Relaxed structures from a DFT study of these cases:
- the reaction Zr* + F* + H2(g) → ZrH* + HF(g) at a top Zr atom (originally bonded to already come out onto the surface, 6.4 Å from its site, and has 6 F) on fluorinated monoclinic ZrO2(-111), with 18.0 F per nm²
- the reaction ZrH* + 3 F* → Zr vacancy + ZrHF3(g) at a top Zr atom (originally bonded to already come out onto the surface, 6.4 Å from its site, and has 6 F) on fluorinated monoclinic ZrO2(-111), with 18.0 F per nm²
- the reaction Zr* + 4 F* → Zr vacancy + ZrF4(g) at a top Zr atom (originally bonded to already come out onto the surface, 6.4 Å from its site, and has 6 F) on fluorinated monoclinic ZrO2(-111), with 18.0 F per nm²
- the reaction Zr* + 4 F* + H2(g) → Zr vacancy + ZrHF3(g) + HF(g) at a top Zr atom (originally bonded to already come out onto the surface, 6.4 Å from its site, and has 6 F) on fluorinated monoclinic ZrO2(-111), with 18.0 F per nm²
- the reaction Zr* + F* + SiH4(g) → ZrH* + SiH3F(g) at a top Zr atom (originally bonded to already come out onto the surface, 6.4 Å from its site, and has 6 F) on fluorinated monoclinic ZrO2(-111), with 18.0 F per nm²
- the reaction Zr* + 4 F* + SiH4(g) → Zr vacancy + ZrHF3(g) + SiH3F(g) at a top Zr atom (originally bonded to already come out onto the surface, 6.4 Å from its site, and has 6 F) on fluorinated monoclinic ZrO2(-111), with 18.0 F per nm²
- a top Zr atom (originally bonded to already come out onto the surface, 6.4 Å from its site, and has 6 F) carrying 1 H (the surface has 1 F fewer) on fluorinated monoclinic ZrO2(-111), with 18.0 F per nm²

They can include metastable forms and reference structures, such as a clean host or a free molecule. Learned potentials proposed many of the starting structures, and made any amorphous part.

A slab (F47HO48Zr36), relaxed in r2SCAN+rVV10 with the first 48 atoms held:
132
Lattice="11.9703 0 0 -4.9808 11.1149 0 0 0 30" pbc="T T F"
F 9.416 1.998 6.005
F 3.769 5.708 6.004
F -1.879 9.416 6
F 6.556 1.361 6.582
F 0.907 5.067 6.582
F 7.224 8.771 6.582
F 2.499 2.951 6.812
F 8.819 6.657 6.812
F 3.168 10.36 6.813
F -0.054 2.424 6.918
F 6.268 6.127 6.92
F 0.618 9.832 6.919
F 1.662 0.015 7.116
F 7.983 3.722 7.116
F 2.332 7.427 7.116
F 10.669 0.321 7.457
F 5.018 4.027 7.457
F -0.633 7.733 7.457
Zr 9.733 2.516 7.792
Zr 4.082 6.221 7.793
Zr -1.568 9.925 7.79
O 4.276 0.652 7.855
O -1.375 4.358 7.854
O 4.945 8.062 7.856
Zr 6.382 0.217 8.083
Zr 0.73 3.923 8.081
Zr 7.05 7.628 8.082
Zr 3.832 2.529 8.253
Zr -1.818 6.235 8.253
Zr 4.502 9.94 8.254
F 8.421 0.907 8.529
F 2.77 4.612 8.528
F -2.88 8.319 8.529
Zr 0.496 0.382 8.725
Zr 6.815 4.087 8.724
Zr 1.165 7.793 8.724
F 1.828 2.098 8.913
F 8.149 5.802 8.914
F 2.499 9.507 8.915
O 5.924 2.207 8.965
O 0.273 5.912 8.964
O 6.593 9.617 8.966
O -0.662 2.122 9.224
O 5.658 5.827 9.225
O 0.008 9.533 9.225
O 8.57 3.279 9.473
O 2.92 6.984 9.473
O -2.73 10.69 9.473
O 3.827 2.943 10.207
O -1.819 6.653 10.202
O 4.528 10.383 10.205
O 6.654 0.234 10.503
O 0.975 3.878 10.505
O 7.351 7.653 10.54
O 0.239 0.301 10.834
O 6.553 3.997 10.83
O 0.876 7.728 10.83
Zr 5.555 2.014 11.087
Zr -0.089 5.716 11.123
Zr 6.224 9.42 11.134
O 4.243 0.472 11.324
Zr -0.291 2.342 11.288
Zr 6.025 6.06 11.334
O 4.943 7.861 11.277
O -1.394 4.136 11.378
Zr 0.385 9.773 11.358
O 4.079 5.427 11.533
Zr 2.944 7.229 11.537
Zr -2.681 10.962 11.544
O 9.718 1.737 11.603
Zr 8.607 3.56 11.561
O -1.583 9.148 11.597
Zr 8.431 0.146 11.762
Zr 2.755 3.906 11.797
Zr -2.874 7.561 11.784
O 2.443 9.33 12.034
O 8.063 5.62 12.091
O 1.758 1.893 12.154
O 1.685 5.673 12.153
O 7.287 1.945 12.336
O -3.984 9.398 12.399
O 4.576 2.999 12.666
O -1.188 6.591 12.676
O 5.199 10.342 12.692
F -0.275 2.497 13.41
O 5.919 6.176 13.448
O 0.472 10.142 13.428
O 3.477 7.581 13.573
O 8.742 3.698 13.687
O -2.294 11.096 13.696
O 2.461 3.731 13.935
O -3.254 7.403 13.931
O 8.133 0.027 13.95
F 0.812 7.586 14.018
Zr 2.186 9.16 14.141
Zr 7.735 5.449 14.213
Zr 1.477 1.713 14.258
F 0.102 5.058 14.313
O 0.218 0.098 14.498
Zr 7.778 2.096 14.539
F 6.206 8.74 14.508
F 5.658 1.376 14.606
Zr 4.579 3.342 14.579
Zr -1.122 6.871 14.645
Zr -3.523 9.43 14.615
Zr 5.233 10.735 14.677
O 6.515 3.776 14.791
F 9.833 1.592 15.003
O -1.481 8.83 15.039
Zr 4.767 6.992 15.059
Zr -0.654 10.727 15.19
F 3.376 1.833 15.377
O 4.011 5.123 15.354
F 3.889 9.241 15.414
Zr 1.796 5.122 15.545
F -2.488 5.571 15.489
F 0.961 2.966 15.771
F 6.702 6.258 15.795
F 2.613 7.049 15.84
F 1.119 9.637 15.81
F -2.657 10.781 16.049
F 0.158 6.403 16.242
F 7.643 1.769 16.41
F 7.832 8.738 16.401
F 5.751 10.393 16.642
F 4.752 0.3 16.907
F 5.122 7.747 16.928
F 2.066 4.631 17.326
Zr 6.457 8.968 18.191
H 7.358 7.405 18.612
F -4.328 10.283 18.847
F 5.07 9.004 19.467

A slab (F47HO48Zr36), relaxed in r2SCAN+rVV10 with the first 48 atoms held:
132
Lattice="11.9703 0 0 -4.9808 11.1149 0 0 0 30" pbc="T T F"
F 9.416 1.998 6.005
F 3.769 5.708 6.004
F -1.879 9.416 6
F 6.556 1.361 6.582
F 0.907 5.067 6.582
F 7.224 8.771 6.582
F 2.499 2.951 6.812
F 8.819 6.657 6.812
F 3.168 10.36 6.813
F -0.054 2.424 6.918
F 6.268 6.127 6.92
F 0.618 9.832 6.919
F 1.662 0.015 7.116
F 7.983 3.722 7.116
F 2.332 7.427 7.116
F 10.669 0.321 7.457
F 5.018 4.027 7.457
F -0.633 7.733 7.457
Zr 9.733 2.516 7.792
Zr 4.082 6.221 7.793
Zr -1.568 9.925 7.79
O 4.276 0.652 7.855
O -1.375 4.358 7.854
O 4.945 8.062 7.856
Zr 6.382 0.217 8.083
Zr 0.73 3.923 8.081
Zr 7.05 7.628 8.082
Zr 3.832 2.529 8.253
Zr -1.818 6.235 8.253
Zr 4.502 9.94 8.254
F 8.421 0.907 8.529
F 2.77 4.612 8.528
F -2.88 8.319 8.529
Zr 0.496 0.382 8.725
Zr 6.815 4.087 8.724
Zr 1.165 7.793 8.724
F 1.828 2.098 8.913
F 8.149 5.802 8.914
F 2.499 9.507 8.915
O 5.924 2.207 8.965
O 0.273 5.912 8.964
O 6.593 9.617 8.966
O -0.662 2.122 9.224
O 5.658 5.827 9.225
O 0.008 9.533 9.225
O 8.57 3.279 9.473
O 2.92 6.984 9.473
O -2.73 10.69 9.473
O 3.827 2.943 10.208
O -1.818 6.652 10.202
O 4.528 10.384 10.205
O 6.654 0.236 10.502
O 0.975 3.877 10.505
O 7.351 7.653 10.54
O 0.239 0.3 10.834
O 6.553 3.996 10.83
O 0.875 7.729 10.83
Zr 5.555 2.015 11.088
Zr -0.087 5.715 11.123
Zr 6.223 9.42 11.134
O 4.242 0.472 11.325
Zr -0.291 2.342 11.288
Zr 6.027 6.06 11.334
O 4.943 7.861 11.276
O -1.394 4.136 11.378
Zr 0.384 9.774 11.358
O 4.08 5.428 11.538
Zr 2.942 7.231 11.537
Zr -2.68 10.962 11.542
O 9.718 1.736 11.604
Zr 8.607 3.56 11.562
O -1.584 9.148 11.597
Zr 8.431 0.145 11.763
Zr 2.757 3.907 11.798
Zr -2.872 7.558 11.782
O 2.439 9.336 12.032
O 8.067 5.618 12.09
O 1.757 1.892 12.155
O 1.684 5.673 12.154
O 7.287 1.943 12.34
O -3.983 9.397 12.398
O 4.574 2.995 12.669
O -1.184 6.592 12.677
O 5.197 10.341 12.694
F -0.276 2.499 13.41
O 5.932 6.182 13.441
O 0.467 10.14 13.43
O 3.462 7.59 13.566
O 8.743 3.699 13.691
O -2.297 11.091 13.696
O 2.461 3.73 13.936
O -3.253 7.402 13.927
O 8.133 0.023 13.958
F 0.812 7.585 14.029
Zr 2.184 9.164 14.143
Zr 7.733 5.451 14.217
Zr 1.474 1.713 14.257
F 0.103 5.058 14.318
O 0.216 0.098 14.494
Zr 7.778 2.098 14.541
F 6.219 8.742 14.5
F 5.658 1.373 14.618
Zr 4.576 3.336 14.584
Zr -1.121 6.869 14.646
Zr -3.527 9.428 14.603
Zr 5.232 10.727 14.68
O 6.511 3.776 14.782
F 9.831 1.585 15.011
Zr 4.758 6.985 15.046
O -1.486 8.828 15.043
Zr -0.661 10.722 15.194
F 3.371 1.825 15.378
O 4.01 5.113 15.369
F 3.9 9.222 15.418
F -2.492 5.576 15.496
Zr 1.797 5.119 15.553
F 0.961 2.968 15.771
F 6.689 6.253 15.803
F 1.119 9.642 15.814
F 2.624 7.043 15.853
F -2.674 10.771 16.047
F 0.158 6.405 16.246
F 7.637 1.791 16.414
F 7.85 8.685 16.396
F 5.771 10.374 16.638
H 5.155 7.762 16.763
F 4.729 0.284 16.918
F 2.055 4.628 17.335
Zr 6.413 8.847 18.095
F 7.026 7.149 18.675
F -4.359 10.101 18.865
F 4.816 9.107 19.073
